Relaxed surfaces of SmCu3Fe4O12 (Im-3)

Miller indices refer to the conventional cell with roughly a = 7.3 Å. A slab's termination, or an adsorbate's site, needn't be the most stable one. Unless it was free, the lattice is the bulk crystal's, which may come from another functional.

A (110) slab (6 Cu, 8 Fe, 24 O and 2 Sm atoms, net moment 28 μB), relaxed in r2SCAN with the first 18 atoms held:
40
Lattice="6.3241 0 0 -2.108 5.9624 0 0 0 25.1353" pbc="T T F"
O 1.576 3.358 11.113
Fe 1.054 1.491 11.222
Cu 4.216 1.491 11.222
Cu 0 4.472 11.222
Fe 3.162 4.472 11.222
O -1.576 5.586 11.331
O -0.532 1.953 12.242
O 2.197 5.813 12.242
O 2.019 1.278 12.894
O 3.684 3.633 12.894
O -0.089 4.535 13.152
Sm 0 0 13.804
Fe 3.162 0 13.804
Fe -1.054 2.981 13.804
Cu 2.108 2.981 13.804
O 4.305 1.428 14.456
O 0.532 2.33 14.714
O 2.197 4.684 14.714
O 1.744 0.576 7.763
O 4.255 4.127 7.763
O 4.103 1.571 8.017
Cu -2.026 5.904 8.507
Fe 3.167 0.039 8.642
Fe 5.235 2.964 8.642
Sm 2.243 2.886 8.739
O 0.252 4.294 9.041
O 0.119 1.713 9.347
O 2.641 5.279 9.347
O 2.651 1.019 10.242
O 4.139 3.123 10.242
O 1.994 0.191 15.464
O 4.7 4.019 15.464
O 5.849 0.336 16.415
Cu 4.296 1.434 16.399
Fe 1.06 1.609 16.397
Fe 3.052 4.427 16.397
Cu 0.015 4.461 16.41
O 2.769 2.514 16.655
O 0.1 2.752 17.239
O 1.655 4.951 17.239

A (100) slab (9 Cu, 12 Fe, 36 O and 3 Sm atoms, net moment 42.7 μB), relaxed in r2SCAN with the first 20 atoms held:
60
Lattice="7.3024 0 0 0 7.3024 0 0 0 25.1262" pbc="T T F"
O 1.442 3.651 11.381
O 5.861 3.651 11.381
O 0 1.287 11.536
O 0 6.015 11.536
Fe 1.826 1.826 11.919
Fe 5.477 1.826 11.919
Fe 1.826 5.477 11.919
Fe 5.477 5.477 11.919
O 3.651 2.364 12.303
O 3.651 4.939 12.303
O 2.209 0 12.458
O 5.093 0 12.458
Sm 0 0 13.745
Cu 3.651 0 13.745
O 1.287 2.209 13.745
O 6.015 2.209 13.745
Cu 0 3.651 13.745
Cu 3.651 3.651 13.745
O 1.287 5.093 13.745
O 6.015 5.093 13.745
O 2.083 0 7.774
O 5.218 0.001 7.774
O 3.652 2.216 8.006
O 3.651 5.087 8.006
Fe 1.852 1.72 8.314
Fe 5.45 1.719 8.314
Fe 1.852 5.584 8.313
Fe 5.45 5.584 8.314
O 7.301 1.404 8.687
O 1.494 3.651 8.666
O 5.809 3.651 8.668
O 7.301 5.899 8.687
Cu 0.001 3.651 9.989
Sm 3.651 3.652 9.984
Cu 7.301 0 10.054
Cu 3.649 0 10.176
O 2.362 1.414 10.16
O 4.938 1.414 10.164
O 2.362 5.889 10.16
O 4.937 5.889 10.164
O 5.101 -0.001 14.994
O 2.196 7.301 15.036
O 3.652 2.35 15.164
O 3.654 4.954 15.164
Fe 5.4 1.826 15.544
Fe 5.4 5.478 15.544
Fe 1.85 1.752 15.672
Fe 1.851 5.552 15.673
O 7.279 1.342 15.995
O 7.278 5.964 15.994
O 1.685 3.656 16.198
O 5.589 3.653 16.247
Cu 7.298 3.652 16.766
Cu 6.446 0.002 17.111
Sm 3.622 3.652 17.317
O 5.036 1.337 17.427
O 2.464 1.484 17.384
O 2.464 5.824 17.383
O 5.035 5.97 17.427
Cu 3.658 0.002 17.459

A (211) slab (12 Cu, 16 Fe, 48 O and 4 Sm atoms, net moment 56 μB), relaxed in r2SCAN with the first 32 atoms held:
80
Lattice="6.3241 0 0 0 10.3271 0 0 0 28.1857" pbc="T T F"
O 2.64 8.765 11.888
O 2.019 6.074 12.139
O 4.305 4.512 12.288
O 4.127 0.652 12.414
Fe 1.054 2.582 12.351
Cu 4.216 2.582 12.351
Fe 1.054 7.745 12.351
Cu 4.216 7.745 12.351
O 0.089 9.417 12.563
O 5.792 6.726 12.814
O 0.532 4.253 13.19
O 2.64 2.473 13.465
O 0.089 1.562 13.692
Sm 2.108 0 13.842
Fe 5.27 0 13.842
Cu 2.108 5.164 13.842
Fe 5.27 5.164 13.842
O 4.127 8.765 13.991
O 1.576 7.855 14.218
O 3.684 6.074 14.493
O 4.748 3.601 14.87
O 4.127 0.91 15.12
Cu 0 2.582 15.332
Fe 3.162 2.582 15.332
Cu 0 7.745 15.332
Fe 3.162 7.745 15.332
O 0.089 9.675 15.269
O 6.235 5.815 15.395
O 2.197 4.253 15.544
O 1.576 1.562 15.795
O 2.64 9.417 16.171
O 4.748 7.636 16.446
O 2.173 0.259 6.843
O 6.019 8.752 7.967
Fe 0.955 10.134 8.028
Sm 4.045 10.146 7.968
O 3.741 7.813 8.396
O 6.101 1.01 8.917
O 0.439 3.543 8.925
O 3.62 1.726 9.341
Cu 2.034 2.73 9.317
Fe 5.279 2.676 9.379
Cu 2.149 7.625 9.383
Fe 5.199 7.827 9.394
O 2.19 9.593 9.361
O 2.153 5.743 9.548
O 4.465 4.254 9.646
O 4.733 9.551 10.247
O 0.482 7.522 10.306
O 4.41 6.736 10.682
Sm 0.088 5.133 10.833
Fe 3.217 5.174 10.821
Fe 3.14 0.008 10.906
Cu 6.298 0.098 10.861
O 2.025 3.587 11.024
O 5.792 2.594 11.281
O 1.599 0.924 11.463
O 2.214 6.713 16.679
Fe 1.03 5.218 16.802
Sm 4.229 5.162 16.805
O 6.214 3.681 16.908
Cu 4.185 10.321 16.864
Fe 1.034 0.05 16.962
O 3.729 2.656 17.279
O 5.724 0.961 17.468
O 0.616 8.711 17.985
O 2.205 4.502 18.134
O 1.979 0.71 18.223
O 6.181 6.11 18.178
Cu 2.057 2.58 18.262
Fe 5.346 2.573 18.263
Cu 2.232 7.807 18.272
Fe 5.299 7.842 18.257
O 4.308 9.233 18.431
O 3.711 6.799 18.918
O 0.447 2.724 19.286
O 4.622 4.13 19.286
Cu 0.059 4.768 19.68
Fe 3.074 5.175 19.671
O 1.583 5.32 20.55

A (301) slab (15 Cu, 20 Fe, 60 O and 5 Sm atoms, net moment 69.8 μB), relaxed in r2SCAN with the first 40 atoms held:
100
Lattice="7.3024 0 0 3.6512 11.5461 0 0 0 27.9963" pbc="T T F"
Cu 3.651 4.618 11.728
Sm 7.302 4.618 11.728
Fe 5.477 10.391 11.728
Fe 9.128 10.391 11.728
O 3.651 9.76 11.922
O 3.651 1.92 12.348
O 6.015 6.714 12.427
O 8.59 6.714 12.427
O 1.442 0.407 12.816
O 5.861 0.407 12.816
Fe 1.826 2.309 12.883
Fe 5.477 2.309 12.883
O 2.209 4.211 12.949
O 5.093 4.211 12.949
Cu 3.651 8.082 12.883
Cu 7.302 8.082 12.883
O 6.015 9.45 13.339
O 8.59 9.45 13.339
O 7.302 2.698 13.417
O 3.651 6.405 13.843
Cu 0 0 14.037
Sm 3.651 0 14.037
Fe 1.826 5.773 14.037
Fe 5.477 5.773 14.037
O 7.302 5.141 14.231
O 2.364 2.096 14.736
O 4.939 2.096 14.736
O 3.651 8.848 14.658
O 5.861 7.335 15.125
O 8.744 7.335 15.125
Cu 3.651 3.464 15.192
Cu 7.302 3.464 15.192
Fe 5.477 9.237 15.192
Fe 9.128 9.237 15.192
O 5.093 11.139 15.259
O 9.512 11.139 15.259
O 2.364 4.832 15.648
O 4.939 4.832 15.648
O 7.302 9.626 15.726
O 7.302 1.787 16.153
O 3.652 11.398 7.915
O 5.814 10.041 8.122
O 8.792 10.043 8.122
O 1.571 2.043 8.329
O 5.731 2.043 8.331
Fe 1.836 0.216 8.355
Fe 5.466 0.217 8.357
O 3.651 0.496 8.8
Cu 7.303 9.417 9.213
O 7.299 3.962 9.363
Sm 3.651 9.554 9.367
Fe 1.799 3.385 9.451
Fe 5.504 3.386 9.452
O 3.652 2.981 9.738
O 7.296 6.583 10.119
O 4.935 11.408 10.222
O 9.67 11.41 10.221
O 2.178 5.045 10.411
O 5.122 5.046 10.413
O 5.819 8.808 10.382
O 8.787 8.809 10.38
Cu 3.65 1.214 10.566
Fe 5.537 6.926 10.594
Fe 9.07 6.926 10.595
Cu 7.302 1.174 10.696
O 3.656 7.337 10.847
O 1.294 2.494 11.1
O 6.005 2.494 11.105
O 7.3 11.014 11.517
Cu 7.303 6.912 16.295
Fe 1.764 1.109 16.367
Fe 5.528 1.104 16.381
Sm 3.682 6.962 16.369
O 3.642 0.543 16.628
O 7.27 4.258 16.942
O 4.956 9.052 17.146
O 9.63 9.107 17.14
O 2.008 2.775 17.537
O 5.264 2.796 17.547
Fe 1.793 4.648 17.477
O 5.872 6.508 17.507
O 8.756 6.553 17.484
Cu 7.199 10.408 17.468
Fe 5.511 4.671 17.586
Cu 3.663 10.456 17.591
O 1.313 0.273 17.953
O 6.053 0.32 17.986
Cu 3.64 2.095 18.03
O 3.736 5.055 18.019
Sm 7.284 2.351 18.518
Fe 8.988 8.132 18.634
O 7.258 8.92 18.564
Fe 5.536 7.993 18.713
O 3.661 7.652 18.92
O 6.138 4.451 19.249
O 1.453 4.593 19.354
Cu 2.882 5.974 19.492
Cu 7.336 5.83 19.756
O 6.014 7.11 20.088
O 8.741 7.1 20.111

A (110) slab (6 Cu, 8 Fe, 24 O and 2 Sm atoms, net moment 28 μB), relaxed in r2SCAN with the first 20 atoms held:
40
Lattice="6.3241 0 0 -2.108 5.9624 0 0 0 25.1353" pbc="T T F"
O 1.744 0.576 6.513
O 4.255 4.127 6.513
O 4.103 1.571 6.767
Cu -2.026 5.904 7.257
Fe 3.167 0.039 7.392
Fe 5.235 2.964 7.392
Sm 2.243 2.886 7.489
O 0.252 4.294 7.791
O 0.119 1.713 8.097
O 2.641 5.279 8.097
O 2.651 1.019 8.992
O 4.139 3.123 8.992
O 1.576 3.358 9.863
Fe 1.054 1.491 9.972
Cu 4.216 1.491 9.972
Cu 0 4.472 9.972
Fe 3.162 4.472 9.972
O -1.576 5.586 10.081
O -0.532 1.953 10.992
O 2.197 5.813 10.992
O 2.037 1.27 11.699
O 3.698 3.619 11.699
O -0.129 4.563 11.942
Cu 2.098 2.988 12.544
Fe 3.132 0.024 12.595
Sm 6.313 0.008 12.622
Fe 5.237 3.002 12.595
O 4.331 1.409 13.227
O 0.511 2.363 13.422
O 2.159 4.693 13.422
O 1.965 0.218 14.242
O 4.666 4.037 14.242
Fe 1.028 1.643 15.147
Fe 3.009 4.445 15.147
O 5.824 0.354 15.175
Cu 4.269 1.453 15.171
Cu -0.026 4.49 15.187
O 2.733 2.54 15.401
O 0.056 2.778 15.988
O 1.615 4.983 15.988

A (110) slab with O added as an adsorbate (6 Cu, 8 Fe, 25 O and 2 Sm atoms, net moment 26 μB), relaxed in r2SCAN with the first 20 atoms held:
41
Lattice="6.3241 0 0 -2.108 5.9624 0 0 0 25.1353" pbc="T T F"
O 0.1 2.752 6.647
O 1.655 4.951 6.647
O 2.769 2.514 7.23
O 5.849 0.336 7.47
Cu 4.296 1.434 7.487
Fe 1.06 1.609 7.488
Fe 3.052 4.427 7.488
Cu 0.015 4.461 7.475
O 1.994 0.191 8.422
O 4.7 4.019 8.422
O 0.532 2.33 9.171
O 2.197 4.684 9.171
O 4.305 1.428 9.429
Sm 0 0 10.081
Fe 3.162 0 10.081
Fe -1.054 2.981 10.081
Cu 2.108 2.981 10.081
O -0.089 4.535 10.733
O 2.019 1.278 10.992
O 3.684 3.633 10.992
O -0.484 1.937 11.671
O 2.233 5.791 11.699
Cu 4.243 1.514 12.649
O -1.562 5.603 12.565
Fe 1.027 1.508 12.668
Cu 0.001 4.465 12.677
Fe 3.183 4.474 12.71
O 1.575 3.352 12.785
O 2.616 1.082 13.569
O 4.16 3.174 13.621
O 0.095 1.667 14.323
O 2.613 5.299 14.483
O 0.161 4.402 14.615
Fe 3.136 0.076 15.142
Sm 2.123 2.886 15.261
Cu -2.052 5.92 15.286
Fe -1.024 3.021 15.356
O 4.051 1.589 15.769
O 1.713 0.551 16.021
O 4.188 4.162 16.056
O 0.102 2.858 16.574

A (110) slab with O2H added as an adsorbate (6 Cu, 8 Fe, 1 H, 26 O and 2 Sm atoms, net moment 25.4 μB), relaxed in r2SCAN with the first 20 atoms held:
43
Lattice="6.3241 0 0 -2.108 5.9624 0 0 0 25.1353" pbc="T T F"
O 0.1 2.752 6.647
O 1.655 4.951 6.647
O 2.769 2.514 7.23
O 5.849 0.336 7.47
Cu 4.296 1.434 7.487
Fe 1.06 1.609 7.488
Fe 3.052 4.427 7.488
Cu 0.015 4.461 7.475
O 1.994 0.191 8.422
O 4.7 4.019 8.422
O 0.532 2.33 9.171
O 2.197 4.684 9.171
O 4.305 1.428 9.429
Sm 0 0 10.081
Fe 3.162 0 10.081
Fe -1.054 2.981 10.081
Cu 2.108 2.981 10.081
O -0.089 4.535 10.733
O 2.019 1.278 10.992
O 3.684 3.633 10.992
O -0.481 1.922 11.68
O 2.213 5.811 11.668
Cu 4.246 1.489 12.645
O -1.535 5.623 12.573
Fe 1.036 1.495 12.664
Cu 0.011 4.463 12.683
Fe 3.183 4.471 12.702
O 1.554 3.306 12.784
O 2.619 1.06 13.57
O 4.191 3.124 13.644
O 0.099 1.664 14.376
O 2.623 5.263 14.478
O 0.18 4.352 14.647
Fe 3.151 0.042 15.158
Sm 2.162 2.852 15.214
Fe -1.058 2.992 15.24
Cu -2.047 5.894 15.306
O 4.07 1.544 15.788
O 1.731 0.529 16.03
O 4.208 4.107 16.046
O 0.177 2.962 16.676
O -0.06 1.956 17.653
H 5.47 2.307 18.085

A (110) slab with O2H added as an adsorbate (6 Cu, 8 Fe, 1 H, 26 O and 2 Sm atoms, net moment 27 μB), relaxed in r2SCAN with the first 20 atoms held:
43
Lattice="6.3241 0 0 -2.108 5.9624 0 0 0 25.1353" pbc="T T F"
O 0.1 2.752 6.647
O 1.655 4.951 6.647
O 2.769 2.514 7.23
O 5.849 0.336 7.47
Cu 4.296 1.434 7.487
Fe 1.06 1.609 7.488
Fe 3.052 4.427 7.488
Cu 0.015 4.461 7.475
O 1.994 0.191 8.422
O 4.7 4.019 8.422
O 0.532 2.33 9.171
O 2.197 4.684 9.171
O 4.305 1.428 9.429
Sm 0 0 10.081
Fe 3.162 0 10.081
Fe -1.054 2.981 10.081
Cu 2.108 2.981 10.081
O -0.089 4.535 10.733
O 2.019 1.278 10.992
O 3.684 3.633 10.992
O -0.52 1.946 11.671
O 2.244 5.795 11.702
O -1.595 5.552 12.601
Fe 1.056 1.479 12.691
Cu 4.225 1.488 12.662
Cu 0.021 4.481 12.708
Fe 3.153 4.511 12.682
O 1.612 3.408 12.782
O 4.082 3.172 13.601
O 2.663 0.983 13.658
O 0.106 1.765 14.454
O 2.642 5.334 14.54
O 0.177 4.349 14.685
Sm 2.199 2.921 15.147
Fe 5.228 3.051 15.193
Cu 0.089 0.028 15.327
Fe 3.186 0.055 15.364
O 4.136 1.716 15.812
O 1.716 0.711 16.057
O 4.353 4.265 16.116
O 1.302 5.263 17.08
O 2.069 4.085 17.288
H 3.016 4.373 17.269

A (110) slab (6 Cu, 8 Fe, 24 O and 2 Sm atoms, net moment 28 μB), relaxed in r2SCAN with the first 20 atoms held:
40
Lattice="6.3241 0 0 -2.108 5.9624 0 0 0 25.1353" pbc="T T F"
O 0.1 2.752 6.647
O 1.655 4.951 6.647
O 2.769 2.514 7.23
O 5.849 0.336 7.47
Cu 4.296 1.434 7.487
Fe 1.06 1.609 7.488
Fe 3.052 4.427 7.488
Cu 0.015 4.461 7.475
O 1.994 0.191 8.422
O 4.7 4.019 8.422
O 0.532 2.33 9.171
O 2.197 4.684 9.171
O 4.305 1.428 9.429
Sm 0 0 10.081
Fe 3.162 0 10.081
Fe -1.054 2.981 10.081
Cu 2.108 2.981 10.081
O -0.089 4.535 10.733
O 2.019 1.278 10.992
O 3.684 3.633 10.992
O -0.505 1.926 11.703
O 2.225 5.801 11.696
Cu 4.222 1.483 12.65
O -1.551 5.579 12.639
Fe 1.03 1.48 12.685
Cu 0.008 4.462 12.73
Fe 3.158 4.496 12.687
O 1.56 3.348 12.842
O 2.642 1.021 13.647
O 4.136 3.118 13.649
O 0.099 1.714 14.573
O 2.626 5.287 14.56
O 0.24 4.296 14.881
Sm 2.229 2.889 15.162
Fe 3.152 0.046 15.258
Fe 5.216 2.963 15.259
Cu -2.042 5.906 15.402
O 4.085 1.57 15.884
O 1.731 0.581 16.136
O 4.233 4.125 16.134
